Trigonal RaAl2Br6 from first principles

RaAl2Br6 was modelled from RaGa2Br6 (R3; itself a constructed crystal) by replacing Ga by Al.

Method
The geometry is from r2SCAN+D3(BJ) (our DFT code, 540 eV cutoff) under symmetry constraints. Values from the hybrid HSE06+D3(BJ) (our DFT code) and rVV10 (our DFT code) follow a separate relaxation.

Computing times, on virtual CPUs of a shared AMD EPYC server
Method | k-points | One run
r2SCAN+D3(BJ) (our DFT code) | 5×5×5 | 87 s on 1 CPU
rVV10 (our DFT code) | 5×5×5 | 66 s on 1 CPU
MS1 (VASP) | 5×5×5 | not given
LAK (VASP) | 5×5×5 | not given
HSEsol (our DFT code) | 3×3×3 | 50 s on 2 CPUs
HSE06+D3(BJ) (our DFT code) | 2×2×2 | 56 s on 1 CPU
One run is the wall time to compute the 9-atom cell from scratch, at fixed geometry with those k-points, plus any analysis of its bands, orbitals and charges, which differs between methods. Semilocal runs correct the energies, forces and stresses of HSE06+D3(BJ) (our DFT code) for a coarse k-mesh, and a single run's time leaves them out.

Spin-orbit coupling is left out of the properties listed below, though the crystal holds Ra. The formation energy's elemental references include the Br2 molecule. HSE06+D3(BJ) (our DFT code): In tests on layered crystals, this functional made a layer's own lattice about 1% too small, and put the layers about 3% too close. The HSE06+D3(BJ) k-mesh is coarse, which can put its gap about 0.05 eV off.

Structure
The crystal is trigonal (R3). Its primitive cell in extended XYZ format, in Å:
9
Lattice="3.5565 2.0533 7.5781 -3.5565 2.0533 7.5781 0 -4.1067 7.5781" pbc="T T T"
Al 0 0 16.578
Al 0 0 14.036
Br -0.956 -1.972 13.153
Br -1.23 1.813 13.153
Br 2.185 0.158 13.153
Br 1.049 2.184 9.894
Br 1.367 -2 9.894
Br -2.416 -0.184 9.894
Ra 0 0 0.107

Properties
Band gap (eV): r2SCAN+D3(BJ) gives 3.81, HSE06+D3(BJ) gives 4.29, rVV10 gives 3.27
Formation energy (eV/atom): r2SCAN+D3(BJ) gives −1.700, rVV10 gives −1.600
Volume per atom (Å³): r2SCAN+D3(BJ) gives 36.89, HSE06+D3(BJ) gives 35.20, rVV10 gives 36.06
Bulk modulus (GPa): HSE06+D3(BJ) gives 10, rVV10 gives 11
Harmonic-mean electron mass (m_e): r2SCAN+D3(BJ) gives 1.852, HSE06+D3(BJ) gives 1.640, rVV10 gives 1.369

In r2SCAN+D3(BJ) the gap is indirect; the valence edge is mainly Br p and Al p.

Stability
At 0 K, r2SCAN+D3(BJ) finds no imaginary vibration at the zone centre, though the machine-learned potential PET-MAD-S 1.6+D3(BJ) finds a vibration that is very soft or unstable.